Relaxed structures from a DFT study of a free-standing (011) film of 8 cation layers cut from monoclinic (P21/c) HfO2; with 3 × (O replaced by 2 F) on each face per 37 Å² cell

They can include metastable forms, forms that only their symmetry keeps from distorting, and reference structures, such as a clean host or a free molecule. Many lattices were held, and may come from another functional. Learned potentials proposed many of the starting structures, and made any amorphous part.

A film (12 F, 16 Hf and 26 O atoms), relaxed in r2SCAN+rVV10:
54
Lattice="5.0868 0 0 0.8486 7.3276 0 0 0 30.5" pbc="T T F"
F 2.058 4.78 7.005
F 1.033 0.624 7.246
F 2.96 2.412 8.107
F 4.268 7.258 8.686
Hf 2.12 4.164 8.775
Hf 1.621 0.928 8.998
O 0.666 2.763 8.975
F 1.49 6.234 9.029
O 3.86 4.649 9.685
F 2.725 2.24 10.461
Hf 4.934 6.316 10.451
O 5.169 0.903 10.599
Hf 4.682 2.976 10.719
O 1.071 4.545 10.801
O 3.169 7.081 10.929
O 3.557 3.81 12.298
O 5.637 6.424 12.427
Hf 1.306 0.579 12.485
O 0.684 2.616 12.515
Hf 1.749 4.575 12.819
O 3.077 1.17 13.317
O 2.813 6.169 13.54
Hf 4.188 2.759 14.038
O 5.257 4.682 14.317
Hf 4.617 6.73 14.338
O 0.245 0.902 14.426
O 2.406 3.567 14.592
O 2.662 0.138 15.909
O 4.822 2.803 16.074
Hf 1.299 4.302 16.162
O 5.746 6.351 16.183
Hf 0.879 0.946 16.462
O 3.102 4.864 16.96
O 1.99 2.534 17.183
Hf 4.167 6.457 17.681
O 4.384 1.089 17.986
Hf 3.761 3.126 18.015
O 5.366 4.608 18.073
O 2.358 7.222 18.203
O 2.747 3.953 19.571
O 4.845 6.488 19.699
Hf 0.386 0.729 19.781
O 4.984 2.802 19.901
F 2.342 1.467 20.036
Hf 0.981 4.717 20.049
O 2.055 6.384 20.816
O 4.4 0.944 21.525
Hf 3.444 2.778 21.5
F 4.425 4.798 21.47
Hf 3.797 6.869 21.725
F 1.646 3.774 21.813
F 2.103 1.292 22.389
F 4.026 3.082 23.254
F 3.864 6.256 23.495

A film (12 F, 16 Hf and 26 O atoms), relaxed in r2SCAN+rVV10:
54
Lattice="5.0868 0 0 0.8486 7.3276 0 0 0 30.5" pbc="T T F"
F 2.496 4.562 7.007
F 1.539 1.097 7.161
F 5.07 5.189 8.523
F 3.615 0.291 8.604
F 0.557 2.888 8.771
Hf 1.946 4.579 8.796
Hf 1.78 1.12 9.037
O 1.839 6.558 9.239
O 2.937 2.854 9.449
F 3.524 5.137 10.335
Hf 5.128 6.588 10.292
O 0.234 1.189 10.596
Hf 4.506 3.075 10.725
O 0.872 4.552 10.804
O 2.721 0.49 10.941
O 3.322 3.498 12.252
O 5.744 6.562 12.331
Hf 1.383 0.691 12.452
O 0.625 2.682 12.609
Hf 1.701 4.633 12.797
O 2.976 6.173 13.224
O 2.977 1.222 13.611
Hf 4.19 2.762 14.076
O 5.253 4.722 14.258
Hf 4.621 6.743 14.33
O 0.251 0.855 14.447
O 2.495 3.814 14.619
O 3.444 7.22 15.904
O 4.855 2.802 16.076
Hf 1.318 4.26 16.194
O 5.758 6.283 16.239
Hf 0.895 0.905 16.455
O 2.074 2.449 17.062
O 3.033 4.802 17.178
Hf 4.208 6.361 17.705
O 4.427 1.028 17.963
Hf 3.738 3.045 18.115
O 5.337 4.477 18.171
O 2.462 7.293 18.233
Hf 0.457 0.587 19.745
O 2.63 3.627 19.658
O 4.909 6.461 19.694
O 4.973 2.576 20.036
Hf 0.897 4.59 20.198
F 2.426 1.177 20.364
O 2.076 6.229 20.782
O 4.415 4.709 21.503
F 4.579 0.662 21.693
Hf 3.512 2.772 21.658
Hf 3.729 6.616 21.804
F 1.755 3.724 21.982
F 2.442 1.197 22.674
F 4.465 2.796 23.278
F 3.174 6.016 23.493

A film (12 F, 16 Hf and 26 O atoms), relaxed in r2SCAN+rVV10:
54
Lattice="5.0868 0 0 0.8486 7.3276 0 0 0 30.5" pbc="T T F"
F 2.07 4.791 7.003
F 1.04 0.634 7.24
F 2.973 2.423 8.09
F 4.287 7.269 8.675
Hf 2.138 4.172 8.771
Hf 1.64 0.94 8.988
O 0.682 2.775 8.969
F 1.511 6.244 9.026
O 3.879 4.662 9.682
F 2.746 2.259 10.445
Hf 4.954 6.328 10.441
O 5.189 0.916 10.594
Hf 4.702 2.989 10.717
O 1.09 4.554 10.798
O 3.193 7.104 10.917
O 3.571 3.814 12.296
O 5.655 6.435 12.418
Hf 1.325 0.588 12.474
O 0.703 2.626 12.517
Hf 1.764 4.586 12.818
O 3.089 1.183 13.325
O 2.839 6.179 13.515
Hf 4.204 2.77 14.039
O 5.276 4.694 14.318
Hf 4.634 6.732 14.332
O 0.261 0.897 14.418
O 2.431 3.599 14.601
O 2.68 0.104 15.901
O 4.845 2.809 16.062
Hf 1.313 4.289 16.181
O 5.779 6.34 16.206
Hf 0.901 0.96 16.436
O 3.094 4.862 17.031
O 2.023 2.52 17.152
Hf 4.22 6.439 17.679
O 4.435 1.091 17.959
Hf 3.75 3.113 18.074
O 5.351 4.563 18.128
O 2.44 7.289 18.199
O 2.681 3.799 19.609
Hf 0.483 0.677 19.715
O 4.925 6.537 19.67
O 5.001 2.675 19.99
F 2.459 1.316 20.232
Hf 0.916 4.686 20.155
O 2.085 6.34 20.785
O 4.44 4.79 21.48
F 4.574 0.773 21.644
Hf 3.529 2.87 21.598
Hf 3.762 6.695 21.772
F 1.769 3.814 21.932
F 2.403 1.287 22.557
F 4.433 2.861 23.245
F 3.289 6.132 23.497
